Relaxed structures from a DFT study of gaseous SiH2(SMe2); name: (dimethyl sulfide)dihydridosilicon

They can include metastable forms and fragments. An ion may have rearranged or come apart. Learned potentials proposed many of the starting structures.

The neutral form of SiH2(SMe2) (2 C, 8 H, 1 S and 1 Si atoms, singlet), relaxed in ωB97X-D3(BJ):
12
pbc="F F F"
Si -0.756 -2.111 -0.219
H 0.618 -1.881 -0.84
H -1.528 -1.808 -1.492
C 0.039 1.02 -1.032
S -0.865 0.139 0.245
C 0.304 0.264 1.6
H 0.132 2.074 -0.767
H 1.017 0.556 -1.165
H -0.536 0.916 -1.951
H 1.249 -0.198 1.311
H -0.124 -0.28 2.441
H 0.45 1.31 1.868

The cation of SiH2(SMe2) (2 C, 8 H, 1 S and 1 Si atoms, charge +1, doublet), relaxed in ωB97X-D3(BJ):
12
pbc="F F F"
Si 1.617 1.225 0.108
H 2.858 0.511 -0.262
H 1.372 2.507 -0.587
C -1.476 0.66 -0.098
S 0.037 -0.088 -0.73
C 0.201 -1.585 0.26
H -1.577 1.635 -0.574
H -2.304 0.02 -0.4
H -1.432 0.758 0.986
H 1.162 -2.034 0.009
H 0.145 -1.351 1.322
H -0.603 -2.258 -0.035

The anion of SiH2(SMe2) (2 C, 8 H, 1 S and 1 Si atoms, charge -1, doublet), relaxed in ωB97X-D3(BJ):
12
pbc="F F F"
Si -2.525 -0.825 0.386
H -1.328 -1.193 1.294
H -3.515 -1.688 1.195
C 0.568 1.54 0.413
S 1.672 1.01 -0.909
C 1.104 -0.692 -1.076
H -0.474 1.371 0.135
H 0.774 0.992 1.333
H 0.741 2.605 0.577
H 1.322 -1.263 -0.172
H 1.634 -1.133 -1.922
H 0.028 -0.722 -1.254

The neutral form of SiH(SMe2) (2 C, 7 H, 1 S and 1 Si atoms, doublet), relaxed in ωB97X-D3(BJ):
11
pbc="F F F"
Si -1.51 0.637 1.723
H -0.437 0.609 2.81
C 1.296 0.489 0.072
S -0.025 -0.645 0.523
C -0.865 -0.78 -1.057
H 1.847 0.708 0.986
H 1.958 0.018 -0.657
H 0.866 1.41 -0.323
H -0.203 -1.24 -1.791
H -1.188 0.208 -1.386
H -1.738 -1.412 -0.899

The cation of SiH(SMe2) (2 C, 7 H, 1 S and 1 Si atoms, charge +1, singlet), relaxed in ωB97X-D3(BJ):
11
pbc="F F F"
Si -1.523 0.302 1.924
H -0.307 0.828 2.65
C 1.305 0.534 0.118
S -0.072 -0.575 0.469
C -0.911 -0.779 -1.11
H 1.828 0.699 1.059
H 1.961 0.025 -0.588
H 0.943 1.473 -0.297
H -0.251 -1.339 -1.771
H -1.161 0.19 -1.538
H -1.814 -1.359 -0.918

The anion of SiH(SMe2) (2 C, 7 H, 1 S and 1 Si atoms, charge -1, singlet), relaxed in ωB97X-D3(BJ):
11
pbc="F F F"
Si 0.984 1.103 -2.089
H 0.19 -0.198 -2.401
C -1.237 0.624 0.357
S 0.548 0.862 0.023
C 0.991 -0.8 0.654
H -1.723 1.558 0.081
H -1.6 -0.174 -0.297
H -1.43 0.384 1.41
H 0.544 -1.544 -0.011
H 0.657 -0.949 1.688
H 2.075 -0.868 0.587
